Relaxed point defects in AgZn2BSe4 (I-42m)

Each is one defect in a periodic cell, named by the atoms that it adds and removes. Nearby atoms may have rearranged, and its site needn't be the most stable one. Unless it was free, the lattice is the bulk crystal's, which may come from another functional.

One Se vacancy (Ag6B6Se23Zn12, charge +2), loosely relaxed in r2SCAN:
47
Lattice="-8.5896 2.8632 -5.1116 -2.8632 8.5896 5.1116 2.8632 8.5896 -5.1116" pbc="T T T"
Zn -5.684 8.566 -7.644
Se -4.525 6.881 -6.36
Se -1.218 10.16 -6.307
Se -6.871 10.309 -6.322
Se -6.988 15.961 -6.318
B -0.028 11.418 -5.16
B -5.726 5.727 -5.148
Ag -2.899 8.484 -5.135
B -6.047 11.137 -4.744
Se -1.247 12.603 -3.961
Se -4.568 15.92 -3.964
Se -4.523 4.634 -3.869
Se -6.826 7.001 -3.93
Se -1.136 6.973 -3.896
Se -4.501 10.258 -3.924
Se 1.195 10.261 -3.941
Se -6.938 12.649 -3.877
Se -6.921 18.362 -3.941
Zn -5.251 2.588 -2.982
Zn -8.847 6.229 -3.018
Zn -2.767 5.772 -2.559
Zn -0.043 14.307 -2.599
Zn -2.864 17.107 -2.59
Zn -5.684 8.619 -2.467
Zn -0.025 8.662 -2.503
Zn -8.659 11.457 -2.506
Zn -2.88 11.496 -2.502
Zn -5.665 14.279 -2.5
Se -1.701 4.023 -1.239
Se -3.99 7.42 -1.239
Se -7.409 9.782 -1.201
Se -1.674 9.829 -1.178
Se -9.814 13.114 -1.164
Se -1.663 15.489 -1.213
Se -4.069 13.096 -1.125
Ag -0.04 5.666 0.018
B -8.611 8.562 -0.042
B -2.849 8.613 0.01
Ag -0.048 11.457 0.022
B -2.84 14.325 0.029
Ag -0.027 17.145 -0.031
Ag -5.789 11.44 0.103
Ag -5.525 5.912 0.201
Se -1.658 7.391 1.188
Se -4.058 9.771 1.22
Se -1.658 13.148 1.247
Zn -2.848 11.444 2.55

One Se vacancy (Ag6B6Se23Zn12), loosely relaxed in r2SCAN:
47
Lattice="-8.5896 2.8632 -5.1116 -2.8632 8.5896 5.1116 2.8632 8.5896 -5.1116" pbc="T T T"
Zn -5.679 8.63 -7.649
Se -4.48 6.962 -6.306
Se -6.867 10.303 -6.274
Se -1.169 10.253 -6.337
Se -6.904 15.998 -6.342
Ag -4.288 12.868 -5.916
Ag -8.563 2.888 -5.073
B -5.676 5.769 -5.094
Ag -8.583 8.598 -5.078
Ag -2.818 8.61 -5.1
Ag -8.56 14.341 -5.114
B -5.745 11.411 -4.995
Se -1.286 12.751 -4.083
Se -4.435 15.892 -4.086
Se -4.475 4.591 -3.892
Se -6.854 6.976 -3.883
Se -1.152 6.961 -3.863
Se -4.485 10.28 -3.864
Se 1.217 10.309 -3.87
Se -6.871 12.693 -3.877
Se -6.86 18.407 -3.87
Zn -5.67 2.937 -2.558
Zn -8.499 5.75 -2.557
Zn -2.774 11.535 -2.57
Zn -5.633 14.402 -2.558
Zn -2.851 5.825 -2.473
Zn 0.029 8.643 -2.511
Zn -8.584 11.493 -2.519
Zn -5.639 8.58 -2.43
Se -1.654 4.08 -1.195
Se -7.376 9.824 -1.188
Se -1.656 9.828 -1.188
Se -9.757 13.165 -1.176
Se -4.019 13.154 -1.187
Se -1.636 15.551 -1.192
Se -4.092 7.343 -1.043
B -2.873 2.906 0.011
B -8.544 8.581 0.007
B -2.852 8.611 0.007
Ag -5.688 11.467 0.013
B -2.826 14.357 0.025
Se -1.638 7.433 1.223
Se -4.023 9.815 1.229
Se -1.631 13.162 1.229
Zn -2.902 5.711 2.496
Zn -5.738 8.544 2.479
Zn -2.842 11.489 2.575

One Se vacancy (Ag6B6Se23Zn12, charge -2), loosely relaxed in r2SCAN:
47
Lattice="-8.5896 2.8632 -5.1116 -2.8632 8.5896 5.1116 2.8632 8.5896 -5.1116" pbc="T T T"
Zn -5.719 8.698 -7.652
Se -1.275 10.405 -6.476
Se -4.435 7.051 -6.368
Se -6.808 15.862 -6.428
Se -6.774 10.406 -6.241
Ag -4.207 12.975 -5.663
B -5.611 5.874 -5.163
Ag -8.546 8.706 -5.18
Ag -2.786 8.746 -5.131
Ag -8.457 14.329 -5.092
B -5.713 17.073 -5.13
Ag -8.48 2.984 -4.909
B -5.617 11.52 -4.836
Se -1.34 12.744 -4.079
Se -4.418 15.831 -4.088
Se -4.436 4.625 -4.021
Se -6.852 7.032 -3.991
Se -1.152 7.005 -3.883
Se 1.13 10.334 -3.893
Se -6.838 18.33 -3.89
Se -4.529 10.19 -3.707
Se -6.95 12.593 -3.703
Zn -6.264 3.412 -2.806
Zn -8.088 5.211 -2.8
Zn -2.784 11.467 -2.561
Zn -5.66 14.35 -2.588
Zn -2.949 17.161 -2.557
Zn -2.857 5.813 -2.538
Zn 0.062 8.635 -2.465
Zn -0.026 14.193 -2.532
Zn -5.649 8.481 -2.401
Zn -8.648 11.425 -2.444
Se -1.663 4.115 -1.198
Se -7.399 9.744 -1.173
Se -9.751 13.242 -1.207
Se -3.997 13.155 -1.182
Se -1.602 15.582 -1.153
Se -1.637 9.804 -1.117
Se -4.072 7.268 -1.006
B -2.944 2.903 -0.052
B -2.854 8.563 0.048
Ag -5.686 11.408 -0.031
B -2.817 14.38 0.028
Se -1.628 13.165 1.219
Se -1.674 7.37 1.272
Se -4.036 9.782 1.253
Zn -2.874 11.506 2.561

One Se vacancy (Ag6B6Se23Zn12, charge -4), loosely relaxed in r2SCAN:
47
Lattice="-8.5896 2.8632 -5.1116 -2.8632 8.5896 5.1116 2.8632 8.5896 -5.1116" pbc="T T T"
Zn -5.648 8.773 -7.778
Se -1.473 10.51 -6.606
Se -4.433 7.057 -6.459
Se -6.658 15.615 -6.527
Se -6.768 10.425 -6.297
Ag -4.018 13.033 -5.44
B -5.611 5.872 -5.257
Ag -2.778 8.72 -5.192
B -0.303 11.551 -5.23
B -5.635 16.869 -5.204
Ag -8.51 14.377 -5.105
B -5.586 11.559 -4.869
Ag -8.193 3.464 -4.238
Se -4.428 4.663 -4.086
Se -6.816 7.041 -4.076
Se -1.501 12.863 -4.139
Se -4.323 15.703 -4.085
Se -6.796 18.207 -4.129
Se 0.915 10.449 -4.008
Se -1.174 7.016 -3.893
Se -4.502 10.196 -3.744
Se -6.974 12.559 -3.715
Zn -6.164 3.502 -2.629
Zn -2.885 5.842 -2.578
Zn 0.091 8.705 -2.562
Zn -5.645 14.309 -2.591
Zn -7.838 5.361 -2.483
Zn -5.587 8.441 -2.496
Zn -2.758 11.484 -2.545
Zn -8.664 11.352 -2.445
Zn -0.082 14.069 -2.399
Zn -3.075 17.096 -2.441
Se -9.758 13.218 -1.261
Se -1.754 4.128 -1.238
Se -7.352 9.621 -1.247
Se -1.643 9.775 -1.11
Se -4.026 13.119 -1.145
Se -1.608 15.607 -1.087
Se -4.08 7.262 -1.005
Ag 0.029 5.856 -0.132
Ag -5.743 11.325 -0.01
B -2.834 14.388 0.02
B -2.865 8.532 0.081
Se -1.672 13.17 1.246
Se -1.718 7.298 1.302
Se -4.084 9.715 1.304
Zn -2.931 11.476 2.575

One Se vacancy (Ag6B6Se23Zn12, charge -3, atomic moments summing to 0.5 μB), loosely relaxed in r2SCAN:
47
Lattice="-8.5896 2.8632 -5.1116 -2.8632 8.5896 5.1116 2.8632 8.5896 -5.1116" pbc="T T T"
Zn -5.685 8.719 -7.742
Se -1.385 10.448 -6.571
Se -6.765 15.723 -6.511
Se -4.435 7.05 -6.417
Se -6.757 10.431 -6.303
Ag -4.038 13.043 -5.465
B -5.612 5.867 -5.218
Ag -2.782 8.725 -5.173
B -0.223 11.517 -5.205
B -5.692 16.945 -5.187
Ag -8.49 14.336 -5.082
B -5.59 11.549 -4.886
Ag -8.222 3.418 -4.349
Se -1.459 12.808 -4.111
Se -4.379 15.743 -4.097
Se -4.434 4.648 -4.047
Se -6.826 7.04 -4.043
Se -6.824 18.238 -4.035
Se -1.17 6.998 -3.904
Se 0.971 10.43 -3.931
Se -4.518 10.186 -3.75
Se -6.956 12.569 -3.729
Zn -6.193 3.447 -2.668
Zn -2.873 5.829 -2.565
Zn 0.068 8.661 -2.551
Zn -2.794 11.459 -2.551
Zn -5.662 14.318 -2.589
Zn -7.915 5.337 -2.538
Zn -5.61 8.457 -2.463
Zn -8.643 11.382 -2.457
Zn -0.075 14.164 -2.506
Zn -2.998 17.101 -2.524
Se -1.722 4.122 -1.21
Se -7.382 9.657 -1.229
Se -4.027 13.119 -1.159
Se -9.746 13.222 -1.249
Se -1.642 9.776 -1.12
Se -1.595 15.598 -1.099
Se -4.077 7.264 -1.01
Ag 0.065 5.857 -0.118
Ag -5.748 11.348 -0.01
B -2.827 14.372 0.007
B -2.861 8.546 0.057
Se -1.666 13.151 1.23
Se -1.685 7.329 1.27
Se -4.063 9.744 1.273
Zn -2.916 11.482 2.581

One Se vacancy (Ag6B6Se23Zn12, charge -1, atomic moments summing to 0.6 μB), loosely relaxed in r2SCAN:
47
Lattice="-8.5896 2.8632 -5.1116 -2.8632 8.5896 5.1116 2.8632 8.5896 -5.1116" pbc="T T T"
Ag -5.702 11.489 -10.123
Zn -5.679 8.696 -7.656
Se -4.461 7.015 -6.352
Se -1.228 10.338 -6.399
Se -6.85 15.928 -6.382
Se -6.853 10.329 -6.244
Ag -4.334 12.838 -5.861
B -5.637 5.828 -5.129
Ag -2.804 8.668 -5.113
Ag -8.511 14.34 -5.099
B -5.693 17.133 -5.11
B -5.741 11.409 -4.869
Se -1.307 12.737 -4.079
Se -4.437 15.863 -4.076
Se -4.417 4.63 -3.979
Se -6.835 7.037 -3.962
Se -1.138 7 -3.869
Se 1.211 10.344 -3.873
Se -6.836 18.407 -3.886
Se -4.499 10.231 -3.766
Se -6.913 12.656 -3.768
Zn -5.83 3.173 -2.594
Zn -8.28 5.605 -2.597
Zn -2.755 11.495 -2.551
Zn -0.044 14.238 -2.574
Zn -2.925 17.151 -2.6
Zn -2.84 5.845 -2.498
Zn 0.066 8.668 -2.494
Zn -8.618 11.477 -2.466
Zn -5.635 14.383 -2.543
Zn -5.636 8.533 -2.412
Se -1.658 4.093 -1.209
Se -7.387 9.784 -1.186
Se -3.995 13.15 -1.176
Se -9.762 13.197 -1.158
Se -1.628 15.564 -1.186
Se -1.639 9.805 -1.141
Se -4.087 7.307 -1.006
B -2.894 2.905 -0.015
Ag -0.01 5.78 -0.026
B -2.85 8.581 0.044
Ag -5.672 11.419 -0.023
B -2.816 14.372 0.032
Se -1.616 13.174 1.229
Se -1.656 7.399 1.269
Se -4.028 9.797 1.251
Zn -2.838 11.496 2.572

One Se vacancy (Ag6B6Se23Zn12, charge +1, atomic moments summing to 0.5 μB), relaxed in r2SCAN:
47
Lattice="-8.5896 2.8632 -5.1116 -2.8632 8.5896 5.1116 2.8632 8.5896 -5.1116" pbc="T T T"
Zn -5.75 8.598 -7.613
Se -4.541 6.89 -6.358
Se -1.211 10.154 -6.311
Se -6.894 10.297 -6.309
Se -6.994 15.943 -6.305
B -0.02 11.415 -5.159
B -5.742 5.735 -5.142
Ag -2.936 8.521 -5.1
B -5.748 17.135 -5.144
B -5.81 11.375 -4.973
Ag -8.612 14.265 -5.048
Se -1.245 12.584 -3.953
Se -4.57 15.904 -3.951
Se -4.52 4.631 -3.876
Se -6.844 6.984 -3.908
Se -1.157 6.96 -3.924
Se 1.181 10.243 -3.935
Se -4.529 10.252 -3.908
Se -6.94 12.612 -3.87
Se -6.923 18.34 -3.923
Zn -5.261 2.59 -2.977
Zn -8.83 6.164 -2.968
Zn -0.039 14.29 -2.604
Zn -2.857 17.099 -2.592
Zn -2.761 5.774 -2.548
Zn -5.671 8.649 -2.485
Zn -0.01 8.599 -2.485
Zn -2.901 11.437 -2.532
Zn -8.624 11.47 -2.521
Zn -5.723 14.241 -2.539
Se -1.688 4.028 -1.225
Se -4.01 7.396 -1.219
Se -7.426 9.759 -1.2
Se -1.672 9.804 -1.18
Se -9.824 13.105 -1.152
Se -4.075 13.082 -1.16
Se -1.667 15.47 -1.214
Ag -0.005 5.707 -0.023
B -2.847 8.587 0.013
B -2.859 14.297 0.015
Ag -0.03 17.121 -0.018
Ag -5.803 11.427 0.077
Ag -5.569 5.854 0.182
Se -1.663 7.38 1.209
Se -4.059 9.767 1.211
Se -1.66 13.125 1.224
Zn -2.844 11.441 2.556
